Relaxed structures: amorphous Si50La39P11 oxide

A learned potential made each cell by melting and quenching, and DFT then relaxed it at 0 K.

A cell of the glass, with its volume free (La14O67P4Si18), relaxed in r2SCAN+rVV10:
103
Lattice="11.3921 0 0 0 11.3921 0 0 0 11.3921" pbc="T T T"
O 10.249 3.535 0.055
O 2.522 0.052 0.259
La 8.788 0.66 0.33
O 3.316 2.776 0.288
O 2.234 7.683 0.27
O 4.468 5.301 0.575
O 8.588 7.873 0.655
Si 0.991 6.806 0.815
O 6.145 7.599 0.787
La 4.551 0.621 1.109
O 11.105 7.739 1.059
Si 4.053 3.862 1.189
O 9.989 10.223 1.32
Si 9.835 8.638 1.436
Si 10.268 3.36 1.67
La 7.124 5.014 1.757
La 3.958 7.408 1.777
O 6.998 0.615 1.865
O 5.366 3.174 1.862
O 10.135 1.759 1.989
O 0.443 3.745 2.121
O 1.479 6.249 2.302
O 9.146 4.231 2.409
O 4.343 9.665 2.356
O 3.024 4.161 2.467
Si 1.525 4.697 2.825
O 9.552 8.386 3.022
O 3.634 1.032 3.281
O 5.228 5.669 3.378
Si 7.118 0.435 3.456
La 10.797 0.134 3.646
O 7.43 6.862 3.648
Si 4.939 9.685 3.862
O 6.314 10.485 3.936
O 8.593 0.274 4.067
Si 8.783 7.614 4.178
O 6.517 1.715 4.262
La 4.643 3.099 4.268
O 5.176 8.118 4.274
O 1.464 4.684 4.418
Si 5.941 6.7 4.382
Si 3.087 0.364 4.665
O 9.782 6.457 4.729
O 1.554 11.224 4.66
O 3.859 10.284 4.933
O 2.507 7.048 5.081
O 8.275 8.597 5.339
Si 2.397 5.512 5.506
O 10.597 9.792 5.517
O 10.505 1.428 5.594
O 3.487 1.457 5.797
O 8.169 4.536 5.762
O 3.661 4.584 5.835
Si 9.53 5.419 5.934
O 6.124 6.16 5.892
La 1.476 8.988 5.862
La 8.038 1.757 6.123
O 10.731 4.381 6.076
Si 9.185 9.606 6.263
O 5.96 3.422 6.366
Si 6.743 4.808 6.599
O 8.304 10.86 6.755
O 1.545 5.367 6.914
Si 10.928 1.739 7.1
O 0.929 2.678 7.196
Si 0.43 4.245 7.265
O 9.402 6.226 7.327
O 0.246 7.731 7.439
O 9.255 8.79 7.722
O 9.702 2.504 7.816
La 3.689 2.785 7.788
O 2.761 8.788 7.778
O 11.257 0.32 7.903
O 5.235 9.386 8.046
O 7.039 5.07 8.144
Si 10.182 7.484 8.101
O 6.744 1.214 8.172
P 3.951 8.963 8.711
O 0.085 4.549 8.796
La 7.293 10.15 8.808
O 2.548 1.189 9.226
O 2.991 4.564 9.18
La 1.667 6.599 9.188
P 11.058 0.004 9.428
O 5.488 2.979 9.477
O 4.078 7.63 9.465
P 6.555 1.885 9.559
La 9.133 4.618 9.599
O 10.329 6.984 9.594
O 3.555 10.09 9.729
O 0.898 10.472 9.717
O 9.709 10.747 9.676
La 5.463 5.626 9.789
O 7.164 7.819 9.899
O 7.892 2.406 10.102
Si 2.382 11.223 10.088
O 11.154 1.244 10.291
O 6.152 0.714 10.487
La 1.261 3.191 10.602
O 7.348 5.124 10.996
O 0.883 5.542 11.224
P 7.239 8.292 11.348
O 7.218 9.819 11.325

A cell of the glass, with its volume free (La14O67P4Si18), relaxed in r2SCAN+rVV10:
103
Lattice="11.2897 0 0 0 11.2897 0 0 0 11.2897" pbc="T T T"
O 4.102 6.007 0.252
Si 9.383 1.975 0.443
La 9.029 10.126 0.488
O 6.414 3.171 0.706
Si 10.993 7.037 0.706
O 4.111 1.931 0.752
O 1.039 3.597 1.045
O 11.259 8.697 1.079
O 10.364 0.938 1.259
O 8.901 3.074 1.525
O 2.767 8.623 1.539
O 6.352 9.336 1.577
Si 5.323 2.454 1.73
La 8.32 5.369 1.752
O 8.377 7.952 1.921
Si 1.336 9.259 1.857
O 1.463 10.911 1.936
O 10.796 6.256 2.099
La 4.405 10.589 2.134
La 3.395 6.327 2.273
P 6.98 8.263 2.438
P 1.12 3.444 2.547
O 4.686 3.713 2.54
O 5.816 1.203 2.57
O 1.752 1.977 2.7
O 6.149 7.024 2.672
O 8.766 10.713 2.796
O 2.095 4.418 3.195
O 11.09 3.463 3.287
Si 1.491 0.506 3.392
O 1.079 8.861 3.446
La 9.443 1.814 3.657
O 6.858 4.136 3.761
O 7.165 8.902 3.923
Si 5.233 4.158 4.014
Si 8.529 9.873 4.128
O 0.088 0.438 4.164
O 8.653 5.835 4.19
O 2.802 11.275 4.151
O 4.59 5.627 4.263
O 3.843 8.613 4.276
O 1.988 6.735 4.395
La 10.761 6.789 4.379
Si 2.261 8.32 4.523
O 9.714 8.935 4.66
Si 7.913 4.623 5.008
O 4.675 3.265 5.221
O 8.843 3.363 5.275
O 8.293 11.036 5.306
La 5.731 7.375 5.57
La 2.53 4.664 5.707
O 1.232 2.719 5.901
O 1.711 8.943 5.899
O 5.793 10.548 5.867
La 11.087 10.327 6.141
O 6.884 5.151 6.157
O 0.348 5.57 6.205
Si 7.052 0.055 6.396
La 3.567 10.471 6.437
O 10.457 1.208 6.932
O 7.039 1.583 6.88
O 4.27 5.951 7.046
Si 0.272 2.388 7.108
La 5.539 3.434 7.336
O 3.827 1.215 7.406
O 7.381 8.156 7.406
O 4.422 8.449 7.385
Si 10.839 5.253 7.567
O 9.38 5.881 7.561
O 9.635 9.232 7.563
O 10.697 3.626 7.764
O 3.205 3.632 7.923
O 7.631 10.673 7.851
P 8.225 9.228 8.092
O 1.253 10.41 8.1
Si 4.126 7.092 8.2
Si 2.837 2.116 8.29
O 1.216 1.904 8.394
La 8.897 1.657 8.692
O 0.419 5.866 8.812
O 2.738 7.091 9.042
La 8.152 6.487 9.286
O 5.357 6.804 9.286
O 7.621 3.543 9.442
O 0.48 8.465 9.441
P 0.72 10.037 9.482
Si 1.236 7.003 9.601
O 8.197 8.981 9.609
O 3.126 1.597 9.836
O 10.659 10.737 9.813
O 5.716 1.768 9.853
O 5.232 4.286 9.895
Si 6.359 3.19 10.378
O 10.275 2.492 10.468
Si 5.318 5.793 10.588
O 1.67 10.404 10.599
Si 4.442 1.08 10.652
O 8.275 0.983 11.02
O 9.672 6.762 11.11
O 4.586 10.877 11.115
La 1.032 1.469 11.195
O 6.823 5.879 11.209
O 1.094 6.659 11.198

A cell of the glass, with its volume free (La14O67P4Si18), relaxed in r2SCAN+rVV10:
103
Lattice="11.3316 0 0 0 11.3316 0 0 0 11.3316" pbc="T T T"
O 11.11 2.343 0.112
La 10.035 7.075 0.1
O 6.555 0.497 0.292
P 6.439 7.848 0.259
La 3.049 8.971 0.413
Si 4.991 0.996 0.603
O 3.747 0.036 0.932
O 7.723 7.402 0.977
P 7.728 3.899 1.057
O 9.116 4.555 1.078
O 5.763 8.87 1.17
Si 2.468 5.35 1.432
O 1.196 9.849 1.426
O 3.698 4.316 1.541
O 8.093 2.416 1.606
Si 7.072 1.109 1.767
O 9.794 9.273 1.805
O 6.616 4.498 1.864
O 1.062 4.747 1.935
O 5.531 1.741 2.017
O 1.399 1.43 2.113
O 2.877 6.729 2.227
O 0.175 7.448 2.155
Si 0.022 9.081 2.193
La 10.888 2.59 2.324
O 7.715 11.316 2.645
O 3.65 9.142 2.798
La 7.674 9.037 2.862
Si 3.687 7.64 3.319
La 2.786 0.052 3.365
La 4.946 4.14 3.735
O 5.015 6.924 3.812
O 0.353 9.607 3.757
La 0.712 5.985 3.907
O 4.985 0.174 4.324
O 3.143 2.295 4.333
O 6.673 2.737 4.465
O 0.541 3.399 4.478
O 2.684 4.835 4.526
O 7.635 6.828 4.509
O 2.558 7.58 4.524
O 9.112 2.105 4.615
O 9.743 8.113 4.662
Si 2.131 3.367 4.947
O 9.999 5.49 5.104
Si 10.956 9.079 5.087
O 6.362 9.599 5.122
O 7.349 0.456 5.292
P 7.714 2 5.254
Si 9.017 6.752 5.304
P 5.927 11.056 5.387
Si 2.245 8.437 5.842
O 2.624 9.979 5.809
O 10.46 10.366 5.87
La 5.926 7.398 6.007
O 0.632 8.135 5.969
O 5.176 4.99 6.086
La 10.271 3.294 6.338
O 0.774 0.999 6.596
O 2.02 3.259 6.596
O 7.822 2.437 6.719
O 5.427 0.048 6.807
O 8.745 7.048 6.899
O 3.134 7.706 6.993
Si 11.117 11.148 7.106
Si 1.53 2.12 7.649
Si 5.441 4.909 7.652
O 9.847 0.507 7.802
O 9.276 4.611 7.882
O 6.854 5.716 7.883
O 5.876 8.761 7.871
Si 8.455 5.979 8.142
O 0.532 10.092 8.099
La 3.404 10.422 8.105
O 0.249 2.731 8.434
O 2.643 1.314 8.463
O 5.396 3.575 8.519
O 4.427 5.953 8.488
Si 3.188 7.021 8.495
O 1.865 6.122 8.721
O 7.823 10.485 8.811
La 6.314 1.505 8.862
Si 6.45 9.591 9.098
Si 9.121 0.08 9.206
O 3.345 8.296 9.448
O 5.303 10.688 9.517
O 8.777 6.47 9.611
O 8.513 1.458 9.739
Si 0.37 9.896 9.775
La 9.82 3.527 10.04
O 2.391 3.835 10.128
Si 1.584 5.23 10.067
O 10.281 10.699 10.091
O 1.769 10.615 10.209
O 0.257 8.41 10.31
O 6.929 8.611 10.313
O 0.028 5.273 10.422
O 4.588 2.032 10.767
La 4.835 4.481 10.806
O 7.273 3.718 10.923
La 1.907 1.598 11.079
O 5.492 6.739 11.206
O 2.429 6.061 11.264

A cell of the glass, with its volume free (La14O67P4Si18), relaxed in r2SCAN+rVV10:
103
Lattice="11.3274 0 0 0 11.3274 0 0 0 11.3274" pbc="T T T"
O 11.206 11.029 0.284
O 2.841 10.434 0.355
O 6.698 2.66 0.686
O 9.332 7.983 0.7
O 2.636 7.735 0.824
P 3.828 6.63 0.937
O 5.214 7.187 0.979
La 9.424 0.482 1.193
P 1.624 2.524 1.248
O 11.043 5.973 1.23
O 5.864 9.75 1.357
O 2.976 1.869 1.484
O 1.414 3.877 1.846
Si 10.14 7.249 1.854
O 0.434 1.697 2.091
O 3.47 5.909 2.209
Si 7.173 2.519 2.253
O 8.778 2.766 2.296
La 3.993 11.143 2.329
O 7.027 0.848 2.438
O 9.152 6.349 2.86
O 11.042 8.111 2.873
La 10.691 4.003 3.117
La 5.887 8.192 3.196
O 3.832 9.026 3.174
O 6.18 3.23 3.278
O 10.68 11.313 3.381
O 1.908 0.231 3.533
P 0.578 0.9 3.497
La 2.09 7.548 3.631
O 7.791 10.045 3.836
Si 7.054 0.158 3.951
O 6.914 6.023 4.13
O 1.077 5.312 4.225
Si 8.503 6.071 4.333
O 5.49 0.012 4.389
O 0.341 1.984 4.553
O 7.938 1.278 4.772
La 10.017 9.471 4.755
La 5.329 4.515 4.917
O 9.308 4.83 4.951
O 1.062 9.061 5.042
O 4.278 7.025 5.105
O 8.821 7.352 5.375
Si 1.424 5.041 5.758
O 2.852 4.215 5.98
O 6.45 8.029 5.994
Si 7.793 1.886 6.295
O 2.265 11.186 6.333
O 1.701 6.523 6.396
Si 1.237 9.962 6.378
La 4.425 0.574 6.514
O 7.315 3.441 6.472
Si 5.072 7.259 6.503
O 11.073 10.655 6.489
O 0.374 4.139 6.568
Si 7.901 7.848 6.712
O 6.736 0.815 6.948
O 4.758 3.037 7.018
O 9.196 1.678 7.102
O 5.399 5.784 7.086
La 0.307 1.553 7.152
O 8.463 9.236 7.26
Si 3.262 3.526 7.428
La 9.736 4.992 7.448
O 1.587 8.911 7.576
O 10.846 7.182 7.687
Si 1.113 7.367 7.685
O 4.633 8.325 7.67
O 2.521 2.172 7.843
O 7.983 6.694 7.858
La 6.243 4.082 8.6
O 4.236 10.822 8.553
La 8.219 0.028 8.677
O 3.224 4.568 8.679
O 10.79 3.211 8.897
O 1.904 6.769 8.977
Si 4.605 9.308 8.962
O 1 0.157 9.182
O 8.528 3.94 9.448
O 10.131 10.069 9.384
O 6.859 1.817 9.463
La 9.264 7.979 9.671
Si 2.502 5.528 9.782
O 6.022 9.469 9.845
O 10.321 6.014 9.943
P 9.72 3.108 9.98
O 3.573 8.615 9.966
La 2.94 1.084 10.13
Si 0.178 10.469 10.143
O 4.695 2.82 10.233
O 9.406 1.682 10.359
O 0.976 9.022 10.439
O 1.295 4.925 10.64
Si 5.944 1.947 10.769
O 3.682 5.847 10.892
O 1.234 2.315 11.143
Si 11.108 5.248 11.085
Si 2.47 8.999 11.071
O 7.844 10.713 11.073
O 5.376 0.439 11.21
O 10.264 3.823 11.295
Si 6.293 10.335 11.27

A cell of the glass, with its volume free (La14O67P4Si18), relaxed in r2SCAN+rVV10:
103
Lattice="11.2948 0 0 0 11.2948 0 0 0 11.2948" pbc="T T T"
O 7.955 7.974 0.011
O 10.915 9.618 0.017
Si 1.127 10.143 0.017
O 4.769 5.046 0.281
O 4.452 2.379 0.366
O 6.3 9.968 0.436
P 11.232 5.963 0.518
O 7.957 5.479 0.876
O 0.621 7.178 1.1
O 10.529 0.773 1.437
O 1.626 10.834 1.441
La 9.161 9.979 1.495
O 10.643 5.155 1.68
La 4.293 10.14 1.808
Si 4.967 5.235 1.913
O 1.388 2.199 2.031
La 9.535 2.949 1.972
Si 0.708 0.769 2.088
O 3.446 8.041 2.062
O 3.39 5.56 2.268
Si 7.643 6.138 2.348
O 6.004 6.447 2.295
O 8.194 1.02 2.511
O 5.696 0.743 2.662
La 3.585 2.376 2.737
O 8.417 7.51 2.661
O 5.407 3.976 2.788
O 10.789 9.111 3.063
Si 3.01 6.937 3.16
P 7.03 0.475 3.326
O 8.012 4.98 3.412
O 3.272 0.283 3.499
O 7.309 10.258 3.474
O 0.453 0.21 3.638
La 10.622 6.785 3.584
O 1.552 6.782 3.739
O 2.035 9.439 4.095
Si 0.478 9.893 4.064
O 10.35 3.102 4.172
O 4.133 6.799 4.393
O 4.634 9.635 4.41
O 7.026 1.194 4.718
Si 3.241 10.435 4.673
O 1.978 2.565 4.918
La 6.606 8.492 5.006
La 6.352 4.296 5.05
O 4.325 3.061 5.287
O 2.566 4.876 5.42
O 9.126 7.872 5.427
Si 9.844 3.705 5.564
O 9.77 5.351 5.609
O 11.212 9.954 5.565
P 2.914 3.398 5.744
O 8.301 3.113 5.823
Si 3.518 6.187 5.785
La 0.278 1.18 5.859
Si 7.914 1.47 6.14
O 2.805 10.978 6.121
O 9.27 0.648 6.253
O 7.34 6.129 6.334
Si 8.903 6.563 6.368
O 2.627 7.331 6.448
O 4.752 5.506 6.549
O 10.783 3.269 6.786
O 7.427 9.839 6.771
O 6.787 1.522 7.25
O 2.702 3.23 7.26
O 5.556 8.195 7.273
La 9.995 9.367 7.34
O 9.601 6.918 7.766
O 0.411 0.051 7.941
O 1.034 5.793 7.929
Si 1.84 7.163 7.897
Si 6.302 9.494 7.895
O 1.001 8.542 8.094
La 2.816 10.242 8.319
O 5.193 10.561 8.397
La 5.701 6.174 8.594
Si 2.605 2.694 8.825
O 8.719 2.965 8.778
La 10.561 4.791 8.764
O 3.462 1.35 8.916
O 3.123 7.134 8.928
O 0.983 2.435 9.046
Si 0.317 0.947 9.272
La 6 1.361 9.314
O 7.18 9.177 9.261
O 5.558 3.676 9.495
O 7.804 5.893 9.544
O 10.061 1.056 9.718
O 3.053 3.866 9.871
P 9.097 2.289 10.062
O 1.262 0.156 10.303
O 5.348 7.703 10.547
Si 4.482 3.651 10.699
Si 6.572 8.728 10.738
O 7.961 1.661 10.847
O 0.862 5.256 10.849
O 9.936 3.27 10.902
Si 8.366 6.429 10.909
O 10.023 6.406 10.865
O 2.432 9.276 10.871
La 2.845 6.962 11.163

A cell of the glass, with its volume free (La14O67P4Si18), relaxed in r2SCAN+rVV10:
103
Lattice="11.3032 0 0 0 11.3032 0 0 0 11.3032" pbc="T T T"
Si 10.952 11.298 0.05
O 4.041 1.698 0.342
O 10.766 3.227 0.449
O 7.658 1.618 0.546
La 8.556 3.865 0.589
O 4.076 4.348 0.632
Si 5.602 5.089 0.595
O 1.597 8.873 0.561
O 0.871 0.859 0.705
O 5.407 10.796 0.651
Si 0.839 2.539 0.807
La 4.297 8.613 0.822
O 0.767 5.533 0.973
O 5.483 6.655 1.043
O 10.162 10.48 1.192
O 6.505 4.438 1.786
O 9.621 5.594 1.899
P 11.078 5.933 2.069
O 11.176 7.515 2.144
Si 1.329 8.242 2.066
O 1.445 2.776 2.276
La 6.318 1.075 2.43
O 2.611 7.342 2.37
Si 9.608 10.8 2.694
O 8.042 11.051 2.713
La 2.735 4.763 2.825
O 1.261 9.516 3.101
O 4.138 11.118 3.144
O 5.049 8.61 3.186
O 10.609 0.602 3.329
O 0.366 5.397 3.389
La 6.509 6.455 3.402
La 1.879 0.85 3.524
O 7.966 2.631 3.627
O 9.837 9.437 3.667
O 3.525 2.694 3.871
O 4.524 5.681 3.895
Si 4.464 9.84 4.054
O 7.699 8.826 4.732
P 8.204 3.53 4.817
O 7.562 4.881 4.763
O 9.578 7.227 4.834
Si 1.415 9.267 4.758
O 5.654 1.639 4.898
P 9.259 8.69 4.898
O 3.088 9.38 4.875
Si 4.069 2.103 5.251
O 9.651 3.552 5.273
O 1.123 7.789 5.278
O 5.458 10.056 5.355
O 0.882 10.607 5.44
La 3.547 7.012 5.506
O 7.742 0.341 5.566
O 3.238 0.801 5.636
La 10.192 0.775 5.633
O 2.282 5.01 5.717
La 11.115 5.586 5.732
O 5.887 7.434 5.839
Si 6.52 8.935 5.903
P 6.735 1.331 6.016
O 0.63 2.254 6.097
O 7.453 2.765 6.128
O 9.673 9.415 6.166
O 4.074 3.126 6.516
Si 3.091 4.384 7.009
O 5.996 1.133 7.299
O 6.986 9.155 7.415
O 4.277 5.395 7.486
O 3.735 8.293 7.575
La 3.129 10.813 7.638
Si 0.998 2.368 7.659
O 10.158 5.903 7.802
O 9.785 0.441 7.929
O 1.848 3.772 7.923
O 7.492 5.184 7.956
O 1.656 1.068 8.292
La 6.045 3.375 8.443
La 5.957 7.03 8.379
O 10.891 2.763 8.543
O 1.97 6.398 8.552
La 9.086 9.424 8.617
Si 8.796 5.825 8.704
Si 2.921 7.646 8.845
Si 9.816 1.616 9.011
O 8.219 7.311 9.114
O 8.262 2.129 9.339
O 1.948 8.926 9.263
O 4.046 3.256 9.459
La 0.388 5.188 9.837
O 3.849 10.896 9.823
O 5.95 1.228 9.976
O 9.3 5.002 10.013
O 4.074 7.462 9.994
O 7.971 10.778 10.042
O 11.143 7.535 10.214
O 11.288 10.171 10.233
Si 7.521 0.961 10.375
Si 0.796 8.767 10.404
O 10.143 1.065 10.491
O 6.306 4.802 10.477
Si 4.755 0.434 10.81
Si 3.547 3.106 10.939
O 1.914 3.172 11.015
